Relaxed structures from a DFT study of the reaction In(CH3)2* → InCH3* + CH3* (decomposition of an adsorbed fragment; the group's CH3 moves to a surface Ge atom that is bonded to its site, and its In atom bonds to a surface Ge atom that is two bonds from its site) at neighbouring atoms of two dimers in one row (Ge-In(CH3)2 and Ge-CH3) on otherwise clean Ge(001)-2×1

They can include metastable forms and reference structures, such as a clean host or a free molecule. Learned potentials proposed many of the starting structures, and made any amorphous part.

A slab (C3Ge112H41In), relaxed in r2SCAN+rVV10 with the first 64 atoms held:
157
Lattice="16.001 0 0 0 16.001 0 0 0 27.5" pbc="T T F"
H 2 0.829 6
H 6 0.829 6
H 10.001 0.829 6
H 14.001 0.829 6
H 2 3.171 6
H 6 3.171 6
H 10.001 3.171 6
H 14.001 3.171 6
H 2 4.829 6
H 6 4.829 6
H 10.001 4.829 6
H 14.001 4.829 6
H 2 7.171 6
H 6 7.171 6
H 10.001 7.171 6
H 14.001 7.171 6
H 2 8.83 6
H 6 8.83 6
H 10.001 8.83 6
H 14.001 8.83 6
H 2 11.172 6
H 6 11.172 6
H 10.001 11.172 6
H 14.001 11.172 6
H 2 12.83 6
H 6 12.83 6
H 10.001 12.83 6
H 14.001 12.83 6
H 2 15.172 6
H 6 15.172 6
H 10.001 15.172 6
H 14.001 15.172 6
Ge 2 2 7
Ge 6 2 7
Ge 10.001 2 7
Ge 14.001 2 7
Ge 2 6 7
Ge 6 6 7
Ge 10.001 6 7
Ge 14.001 6 7
Ge 2 10.001 7
Ge 6 10.001 7
Ge 10.001 10.001 7
Ge 14.001 10.001 7
Ge 2 14.001 7
Ge 6 14.001 7
Ge 10.001 14.001 7
Ge 14.001 14.001 7
Ge 0 2 8.414
Ge 4 2 8.414
Ge 8.001 2 8.414
Ge 12.001 2 8.414
Ge 0 6 8.414
Ge 4 6 8.414
Ge 8.001 6 8.414
Ge 12.001 6 8.414
Ge 0 10.001 8.414
Ge 4 10.001 8.414
Ge 8.001 10.001 8.414
Ge 12.001 10.001 8.414
Ge 0 14.001 8.414
Ge 4 14.001 8.414
Ge 8.001 14.001 8.414
Ge 12.001 14.001 8.414
Ge 4.058 0.002 9.823
Ge 7.99 0.006 9.832
Ge 12.048 0.003 9.837
Ge 15.975 -0.002 9.832
Ge 4.018 3.997 9.821
Ge 7.941 3.999 9.817
Ge 12.032 3.99 9.807
Ge 15.952 3.997 9.815
Ge 4.054 8.004 9.817
Ge 7.97 8.002 9.815
Ge 12.052 8.009 9.816
Ge 15.984 8.004 9.824
Ge 4.022 11.999 9.833
Ge 7.961 11.992 9.839
Ge 12.017 11.998 9.833
Ge 15.937 12.004 9.823
Ge 1.976 3.999 11.144
Ge 9.991 3.974 11.109
Ge 2.028 8.005 11.145
Ge 10.015 8.032 11.123
Ge 1.967 12.005 11.143
Ge 2.027 15.998 11.144
Ge 9.99 11.986 11.186
Ge 10.021 15.987 11.182
Ge 6.026 0.001 11.327
Ge 5.973 4 11.324
Ge 13.986 3.984 11.31
Ge 6.013 8.014 11.32
Ge 14.017 8.026 11.317
Ge 5.987 11.993 11.34
Ge 13.977 12.022 11.333
Ge 14.015 15.979 11.346
Ge 9.988 5.996 12.415
Ge 1.995 1.999 12.531
Ge 2.006 6.001 12.53
Ge 1.989 10.005 12.535
Ge 1.992 14.003 12.541
Ge 9.975 2.022 12.564
Ge 9.947 9.964 12.592
Ge 10.041 13.991 12.561
Ge 14.051 6.002 12.73
Ge 5.981 2.003 12.793
Ge 14.01 1.995 12.786
Ge 5.989 6.006 12.76
Ge 6.002 9.998 12.815
Ge 13.984 10.016 12.789
Ge 5.997 14.004 12.787
Ge 13.941 13.999 12.841
Ge 8.131 6 13.968
Ge 11.943 6.027 14.007
Ge 11.928 1.837 14.139
Ge 3.901 1.874 14.133
Ge 0.09 2.125 14.131
Ge 0.095 5.875 14.123
Ge 3.918 6.142 14.126
Ge 3.901 9.878 14.127
Ge 0.07 10.146 14.125
Ge 0.065 13.87 14.125
Ge 8.091 13.91 14.107
Ge 3.911 14.135 14.132
Ge 8.052 2.089 14.168
Ge 8.076 9.992 14.186
Ge 11.914 10.235 14.151
Ge 11.85 13.957 14.198
Ge 3.015 4.012 14.914
Ge 11.014 3.962 14.888
Ge 0.968 8.016 14.904
Ge 11.007 8.101 14.886
Ge 3.004 12.008 14.917
Ge 0.981 15.99 14.919
Ge 9.044 15.989 14.954
Ge 8.852 11.977 15.447
Ge 8.619 4.111 15.525
Ge 8.599 7.917 15.482
Ge 3.373 0.003 15.748
Ge 0.62 4.003 15.741
Ge 3.356 8.009 15.737
Ge 0.613 12.009 15.744
Ge 11.418 15.946 15.708
Ge 11.4 12.055 15.794
H 5.558 5.79 16.903
H 6.851 12.103 17.051
C 7.93 12.035 17.192
In 8.183 6.073 17.551
H 8.164 11.128 17.749
H 8.277 12.9 17.759
C 6.048 5.947 17.864
H 10.836 6.029 18.17
H 5.673 6.872 18.301
H 5.819 5.11 18.525
C 9.948 6.064 18.8
H 9.975 6.973 19.402
H 9.941 5.195 19.458

A slab (C3Ge112H41In), relaxed in r2SCAN+rVV10 with the first 64 atoms held:
157
Lattice="16.001 0 0 0 16.001 0 0 0 27.5" pbc="T T F"
H 2 0.829 6
H 6 0.829 6
H 10.001 0.829 6
H 14.001 0.829 6
H 2 3.171 6
H 6 3.171 6
H 10.001 3.171 6
H 14.001 3.171 6
H 2 4.829 6
H 6 4.829 6
H 10.001 4.829 6
H 14.001 4.829 6
H 2 7.171 6
H 6 7.171 6
H 10.001 7.171 6
H 14.001 7.171 6
H 2 8.83 6
H 6 8.83 6
H 10.001 8.83 6
H 14.001 8.83 6
H 2 11.172 6
H 6 11.172 6
H 10.001 11.172 6
H 14.001 11.172 6
H 2 12.83 6
H 6 12.83 6
H 10.001 12.83 6
H 14.001 12.83 6
H 2 15.172 6
H 6 15.172 6
H 10.001 15.172 6
H 14.001 15.172 6
Ge 2 2 7
Ge 6 2 7
Ge 10.001 2 7
Ge 14.001 2 7
Ge 2 6 7
Ge 6 6 7
Ge 10.001 6 7
Ge 14.001 6 7
Ge 2 10.001 7
Ge 6 10.001 7
Ge 10.001 10.001 7
Ge 14.001 10.001 7
Ge 2 14.001 7
Ge 6 14.001 7
Ge 10.001 14.001 7
Ge 14.001 14.001 7
Ge 0 2 8.414
Ge 4 2 8.414
Ge 8.001 2 8.414
Ge 12.001 2 8.414
Ge 0 6 8.414
Ge 4 6 8.414
Ge 8.001 6 8.414
Ge 12.001 6 8.414
Ge 0 10.001 8.414
Ge 4 10.001 8.414
Ge 8.001 10.001 8.414
Ge 12.001 10.001 8.414
Ge 0 14.001 8.414
Ge 4 14.001 8.414
Ge 8.001 14.001 8.414
Ge 12.001 14.001 8.414
Ge 4.051 0.005 9.823
Ge 7.969 0.003 9.821
Ge 12.039 0.007 9.836
Ge 15.969 0.001 9.83
Ge 4.012 3.998 9.816
Ge 7.955 3.986 9.835
Ge 12.04 3.977 9.825
Ge 15.955 4.003 9.811
Ge 4.055 8.007 9.814
Ge 7.989 8.001 9.821
Ge 12.062 8.009 9.819
Ge 15.977 8.003 9.833
Ge 4.018 11.997 9.83
Ge 7.955 12.004 9.832
Ge 12.017 12 9.832
Ge 15.941 11.998 9.816
Ge 2.018 0 11.143
Ge 1.975 4.006 11.145
Ge 2.031 8.003 11.143
Ge 10.033 8.023 11.127
Ge 1.966 11.999 11.142
Ge 10.003 3.983 11.156
Ge 9.98 11.94 11.17
Ge 9.993 15.995 11.161
Ge 6.019 0.013 11.331
Ge 14.005 0.003 11.343
Ge 5.968 4.015 11.309
Ge 14.005 4.024 11.315
Ge 6.019 8.022 11.304
Ge 14.016 8.016 11.341
Ge 5.984 11.987 11.331
Ge 13.986 11.983 11.322
Ge 10.119 6.003 12.443
Ge 1.992 2.001 12.527
Ge 2.016 6.004 12.539
Ge 1.989 10.002 12.537
Ge 1.993 14.001 12.531
Ge 10.004 13.988 12.516
Ge 9.968 1.94 12.64
Ge 9.996 9.966 12.58
Ge 6.012 6.019 12.739
Ge 5.964 2.032 12.788
Ge 14.02 2.028 12.774
Ge 13.989 6.013 12.791
Ge 6.022 9.995 12.81
Ge 13.945 10.005 12.817
Ge 5.968 14.001 12.769
Ge 14.001 13.986 12.777
Ge 8.19 6.036 13.87
Ge 3.889 1.891 14.127
Ge 0.089 2.148 14.128
Ge 11.963 2.253 14.141
Ge 0.086 5.884 14.115
Ge 11.898 5.942 14.108
Ge 3.947 6.15 14.129
Ge 3.916 9.883 14.117
Ge 0.06 10.139 14.12
Ge 11.915 13.814 14.101
Ge 0.079 13.869 14.124
Ge 8.068 13.914 14.066
Ge 3.9 14.136 14.129
Ge 7.985 2.251 14.231
Ge 8.111 10.002 14.162
Ge 11.85 10.101 14.155
Ge 0.969 0.005 14.905
Ge 11.31 0.041 14.895
Ge 8.834 0.075 14.885
Ge 3.017 4.033 14.914
Ge 0.976 8.015 14.906
Ge 3.006 12.002 14.913
Ge 11.291 7.995 15.315
Ge 8.768 7.921 15.387
Ge 8.866 11.995 15.428
Ge 8.855 4.232 15.456
Ge 3.362 0.012 15.735
Ge 0.625 4.024 15.74
Ge 11.428 4.1 15.736
Ge 3.37 8.022 15.727
Ge 0.616 12 15.738
Ge 11.417 11.995 15.766
In 7.625 6.077 16.979
H 6.858 12.103 17.026
H 13.068 7.972 17.14
C 11.977 7.952 17.162
C 7.937 12.068 17.17
H 5.132 5.191 17.603
H 11.647 7.04 17.659
H 11.616 8.82 17.712
H 8.195 11.175 17.741
H 8.26 12.95 17.723
C 5.759 5.946 18.079
H 5.249 6.907 18.078
H 5.977 5.638 19.102

A slab (C3Ge112H41In), relaxed in r2SCAN+rVV10 with the first 64 atoms held:
157
Lattice="16.001 0 0 0 16.001 0 0 0 27.5" pbc="T T F"
H 2 0.829 6
H 6 0.829 6
H 10.001 0.829 6
H 14.001 0.829 6
H 2 3.171 6
H 6 3.171 6
H 10.001 3.171 6
H 14.001 3.171 6
H 2 4.829 6
H 6 4.829 6
H 10.001 4.829 6
H 14.001 4.829 6
H 2 7.171 6
H 6 7.171 6
H 10.001 7.171 6
H 14.001 7.171 6
H 2 8.83 6
H 6 8.83 6
H 10.001 8.83 6
H 14.001 8.83 6
H 2 11.172 6
H 6 11.172 6
H 10.001 11.172 6
H 14.001 11.172 6
H 2 12.83 6
H 6 12.83 6
H 10.001 12.83 6
H 14.001 12.83 6
H 2 15.172 6
H 6 15.172 6
H 10.001 15.172 6
H 14.001 15.172 6
Ge 2 2 7
Ge 6 2 7
Ge 10.001 2 7
Ge 14.001 2 7
Ge 2 6 7
Ge 6 6 7
Ge 10.001 6 7
Ge 14.001 6 7
Ge 2 10.001 7
Ge 6 10.001 7
Ge 10.001 10.001 7
Ge 14.001 10.001 7
Ge 2 14.001 7
Ge 6 14.001 7
Ge 10.001 14.001 7
Ge 14.001 14.001 7
Ge 0 2 8.414
Ge 4 2 8.414
Ge 8.001 2 8.414
Ge 12.001 2 8.414
Ge 0 6 8.414
Ge 4 6 8.414
Ge 8.001 6 8.414
Ge 12.001 6 8.414
Ge 0 10.001 8.414
Ge 4 10.001 8.414
Ge 8.001 10.001 8.414
Ge 12.001 10.001 8.414
Ge 0 14.001 8.414
Ge 4 14.001 8.414
Ge 8.001 14.001 8.414
Ge 12.001 14.001 8.414
Ge 4.05 0.005 9.823
Ge 7.968 0.003 9.821
Ge 12.037 0.006 9.837
Ge 15.968 0.001 9.83
Ge 4.012 3.998 9.816
Ge 7.956 3.986 9.836
Ge 12.039 3.977 9.825
Ge 15.954 4.003 9.812
Ge 4.055 8.006 9.814
Ge 7.989 8.002 9.82
Ge 12.063 8.01 9.818
Ge 15.977 8.002 9.833
Ge 4.018 11.997 9.83
Ge 7.954 12.004 9.832
Ge 12.017 12 9.833
Ge 15.941 11.998 9.816
Ge 2.017 0.001 11.143
Ge 1.975 4.005 11.145
Ge 2.031 8.002 11.143
Ge 10.034 8.023 11.126
Ge 1.966 11.999 11.142
Ge 10.003 3.98 11.158
Ge 9.98 11.94 11.171
Ge 9.992 15.995 11.163
Ge 6.019 0.012 11.331
Ge 14.004 0.003 11.343
Ge 5.969 4.013 11.309
Ge 14.004 4.023 11.315
Ge 6.018 8.02 11.304
Ge 14.016 8.014 11.34
Ge 5.984 11.986 11.332
Ge 13.985 11.983 11.322
Ge 10.118 6.003 12.441
Ge 1.992 2.002 12.528
Ge 2.015 6.003 12.54
Ge 1.988 10.001 12.536
Ge 1.993 14.002 12.531
Ge 10.002 13.988 12.517
Ge 9.963 1.94 12.641
Ge 9.993 9.965 12.58
Ge 6.013 6.018 12.74
Ge 5.962 2.031 12.788
Ge 14.019 2.027 12.774
Ge 13.988 6.012 12.791
Ge 6.023 9.993 12.81
Ge 13.945 10.004 12.817
Ge 5.968 14 12.768
Ge 14.002 13.986 12.778
Ge 8.191 6.033 13.87
Ge 3.888 1.895 14.127
Ge 0.089 2.15 14.129
Ge 11.96 2.247 14.14
Ge 0.085 5.882 14.115
Ge 11.896 5.938 14.107
Ge 3.947 6.152 14.128
Ge 3.915 9.887 14.113
Ge 0.059 10.14 14.12
Ge 11.915 13.812 14.101
Ge 0.08 13.872 14.125
Ge 8.067 13.911 14.067
Ge 3.901 14.14 14.129
Ge 7.982 2.239 14.234
Ge 8.111 9.992 14.164
Ge 11.849 10.092 14.154
Ge 0.971 0.007 14.906
Ge 11.308 0.036 14.894
Ge 8.829 0.066 14.901
Ge 3.02 4.036 14.92
Ge 0.972 8.016 14.904
Ge 3.008 12.006 14.912
Ge 11.288 7.988 15.316
Ge 8.857 4.226 15.449
Ge 8.764 7.91 15.396
Ge 8.86 11.989 15.426
Ge 3.365 0.016 15.736
Ge 0.625 4.024 15.742
Ge 11.428 4.094 15.732
Ge 3.365 8.028 15.721
Ge 0.618 12.001 15.736
Ge 11.411 11.99 15.757
In 7.647 6.054 17.003
H 6.857 12.097 17.027
H 13.071 7.973 17.135
C 11.981 7.948 17.161
C 7.937 12.064 17.169
H 4.998 6.342 17.56
H 11.657 7.034 17.658
H 11.617 8.815 17.713
H 8.196 11.172 17.741
H 8.258 12.947 17.722
C 5.817 5.945 18.162
H 5.621 4.907 18.428
H 5.918 6.549 19.064

A slab (C3Ge112H41In), relaxed in r2SCAN+rVV10 with the first 64 atoms held:
157
Lattice="16.001 0 0 0 16.001 0 0 0 27.5" pbc="T T F"
H 2 0.829 6
H 6 0.829 6
H 10.001 0.829 6
H 14.001 0.829 6
H 2 3.171 6
H 6 3.171 6
H 10.001 3.171 6
H 14.001 3.171 6
H 2 4.829 6
H 6 4.829 6
H 10.001 4.829 6
H 14.001 4.829 6
H 2 7.171 6
H 6 7.171 6
H 10.001 7.171 6
H 14.001 7.171 6
H 2 8.83 6
H 6 8.83 6
H 10.001 8.83 6
H 14.001 8.83 6
H 2 11.172 6
H 6 11.172 6
H 10.001 11.172 6
H 14.001 11.172 6
H 2 12.83 6
H 6 12.83 6
H 10.001 12.83 6
H 14.001 12.83 6
H 2 15.172 6
H 6 15.172 6
H 10.001 15.172 6
H 14.001 15.172 6
Ge 2 2 7
Ge 6 2 7
Ge 10.001 2 7
Ge 14.001 2 7
Ge 2 6 7
Ge 6 6 7
Ge 10.001 6 7
Ge 14.001 6 7
Ge 2 10.001 7
Ge 6 10.001 7
Ge 10.001 10.001 7
Ge 14.001 10.001 7
Ge 2 14.001 7
Ge 6 14.001 7
Ge 10.001 14.001 7
Ge 14.001 14.001 7
Ge 0 2 8.414
Ge 4 2 8.414
Ge 8.001 2 8.414
Ge 12.001 2 8.414
Ge 0 6 8.414
Ge 4 6 8.414
Ge 8.001 6 8.414
Ge 12.001 6 8.414
Ge 0 10.001 8.414
Ge 4 10.001 8.414
Ge 8.001 10.001 8.414
Ge 12.001 10.001 8.414
Ge 0 14.001 8.414
Ge 4 14.001 8.414
Ge 8.001 14.001 8.414
Ge 12.001 14.001 8.414
Ge 4.051 0.005 9.823
Ge 7.969 0.003 9.821
Ge 12.038 0.006 9.836
Ge 15.968 0.001 9.83
Ge 4.012 3.998 9.816
Ge 7.955 3.987 9.834
Ge 12.04 3.979 9.823
Ge 15.954 4.003 9.812
Ge 4.055 8.006 9.814
Ge 7.989 8.001 9.82
Ge 12.062 8.01 9.819
Ge 15.977 8.003 9.833
Ge 4.018 11.997 9.83
Ge 7.955 12.004 9.833
Ge 12.016 12.001 9.834
Ge 15.941 11.998 9.816
Ge 2.018 0 11.142
Ge 1.975 4.005 11.145
Ge 2.031 8.003 11.143
Ge 10.034 8.025 11.127
Ge 1.967 11.999 11.142
Ge 9.993 -0.001 11.163
Ge 10.003 3.987 11.152
Ge 9.98 11.944 11.174
Ge 6.019 0.011 11.331
Ge 14.004 0.002 11.344
Ge 5.969 4.013 11.309
Ge 14.004 4.023 11.315
Ge 6.019 8.02 11.304
Ge 14.016 8.014 11.341
Ge 5.983 11.985 11.332
Ge 13.985 11.981 11.322
Ge 10.12 6.005 12.442
Ge 1.992 2.001 12.527
Ge 2.016 6.004 12.539
Ge 1.989 10.002 12.537
Ge 1.993 14.001 12.53
Ge 10.003 13.996 12.524
Ge 9.968 1.952 12.631
Ge 9.995 9.967 12.581
Ge 6.014 6.017 12.739
Ge 5.966 2.03 12.788
Ge 14.017 2.027 12.775
Ge 13.988 6.011 12.791
Ge 6.022 9.992 12.811
Ge 13.945 10.002 12.817
Ge 5.967 13.999 12.768
Ge 14.001 13.984 12.778
Ge 8.192 6.032 13.869
Ge 3.891 1.889 14.126
Ge 0.088 2.147 14.127
Ge 11.956 2.244 14.138
Ge 0.086 5.882 14.114
Ge 11.897 5.936 14.108
Ge 3.948 6.147 14.128
Ge 3.917 9.88 14.117
Ge 0.06 10.137 14.121
Ge 11.918 13.807 14.107
Ge 0.08 13.868 14.123
Ge 8.062 13.906 14.073
Ge 3.899 14.133 14.127
Ge 7.991 2.241 14.225
Ge 8.111 9.995 14.163
Ge 11.849 10.093 14.155
Ge 0.969 0.004 14.904
Ge 11.308 0.031 14.899
Ge 8.832 0.063 14.892
Ge 3.018 4.029 14.913
Ge 0.978 8.013 14.906
Ge 3.006 11.999 14.913
Ge 11.29 7.989 15.316
Ge 8.766 7.914 15.391
Ge 8.865 11.986 15.43
Ge 8.857 4.225 15.452
Ge 3.363 0.01 15.734
Ge 0.626 4.022 15.738
Ge 11.428 4.092 15.736
Ge 3.372 8.019 15.728
Ge 0.616 11.999 15.737
Ge 11.416 11.986 15.766
In 7.627 6.062 16.981
H 6.861 12.104 17.033
H 13.071 8.018 17.135
C 11.983 7.95 17.161
C 7.941 12.067 17.174
H 5.11 5.225 17.581
H 11.694 7.018 17.647
H 11.587 8.795 17.724
H 8.199 11.176 17.748
H 8.267 12.951 17.722
C 5.76 5.944 18.08
H 5.275 6.917 18.118
H 5.975 5.592 19.09
